Relaxed structures: Sr3NiN2O

Biaxial strain was applied to Sr3NiN2O in the (001) plane. Positive strain is tensile. Indices refer to the conventional cell of the ordered crystal (P4/mmm). The atoms and the rest of the lattice relaxed, so that the only stress is the imposed one.

Sr3NiN2O (P4/mmm), -0.75% biaxial strain in the (001) plane, spin-polarized, relaxed in r2SCAN (VASP):
{"group": "P4/mmm", "cell": {"a": 3.751, "c": 8.834}, "sites": [["N", "2g", 0, 0, 0.302], ["Ni", "1b", 0, 0, 0.5], ["O", "1c", 0.5, 0.5, 0], ["Sr", "1a", 0, 0, 0], ["Sr", "2h", 0.5, 0.5, 0.288]]}

Sr3NiN2O (P4/mmm), -0.75% biaxial strain in the (001) plane, spin-polarized, relaxed in PBEsol (VASP):
{"group": "P4/mmm", "cell": {"a": 3.717, "c": 8.762}, "sites": [["N", "2g", 0, 0, 0.3014], ["Ni", "1b", 0, 0, 0.5], ["O", "1c", 0.5, 0.5, 0], ["Sr", "1a", 0, 0, 0], ["Sr", "2h", 0.5, 0.5, 0.2889]]}

Sr3NiN2O (P4/mmm), +0.75% biaxial strain in the (001) plane, spin-polarized, relaxed in r2SCAN (VASP):
{"group": "P4/mmm", "cell": {"a": 3.808, "c": 8.777}, "sites": [["N", "2g", 0, 0, 0.3009], ["Ni", "1b", 0, 0, 0.5], ["O", "1c", 0.5, 0.5, 0], ["Sr", "1a", 0, 0, 0], ["Sr", "2h", 0.5, 0.5, 0.2877]]}

Sr3NiN2O (P4/mmm), +0.75% biaxial strain in the (001) plane, spin-polarized, relaxed in PBEsol (VASP):
{"group": "P4/mmm", "cell": {"a": 3.773, "c": 8.709}, "sites": [["N", "2g", 0, 0, 0.3003], ["Ni", "1b", 0, 0, 0.5], ["O", "1c", 0.5, 0.5, 0], ["Sr", "1a", 0, 0, 0], ["Sr", "2h", 0.5, 0.5, 0.2886]]}

Sr3NiN2O (P4/mmm), +1.5% biaxial strain in the (001) plane, spin-polarized, relaxed in r2SCAN (VASP):
{"group": "P4/mmm", "cell": {"a": 3.836, "c": 8.752}, "sites": [["N", "2g", 0, 0, 0.3004], ["Ni", "1b", 0, 0, 0.5], ["O", "1c", 0.5, 0.5, 0], ["Sr", "1a", 0, 0, 0], ["Sr", "2h", 0.5, 0.5, 0.2876]]}

Sr3NiN2O (P4/mmm), +1.5% biaxial strain in the (001) plane, spin-polarized, relaxed in PBEsol (VASP):
{"group": "P4/mmm", "cell": {"a": 3.801, "c": 8.685}, "sites": [["N", "2g", 0, 0, 0.2998], ["Ni", "1b", 0, 0, 0.5], ["O", "1c", 0.5, 0.5, 0], ["Sr", "1a", 0, 0, 0], ["Sr", "2h", 0.5, 0.5, 0.2884]]}

Sr3NiN2O (P4/mmm), +1.5% biaxial strain in the (001) plane, other dimensions held, spin-polarized, relaxed in r2SCAN (VASP):
{"group": "P4/mmm", "cell": {"a": 3.836, "c": 8.805}, "sites": [["N", "2g", 0, 0, 0.3012], ["Ni", "1b", 0, 0, 0.5], ["O", "1c", 0.5, 0.5, 0], ["Sr", "1a", 0, 0, 0], ["Sr", "2h", 0.5, 0.5, 0.2875]]}

Sr3NiN2O (P4/mmm), +1.5% biaxial strain in the (001) plane, other dimensions held, spin-polarized, relaxed in PBEsol (VASP):
{"group": "P4/mmm", "cell": {"a": 3.801, "c": 8.734}, "sites": [["N", "2g", 0, 0, 0.3006], ["Ni", "1b", 0, 0, 0.5], ["O", "1c", 0.5, 0.5, 0], ["Sr", "1a", 0, 0, 0], ["Sr", "2h", 0.5, 0.5, 0.2883]]}
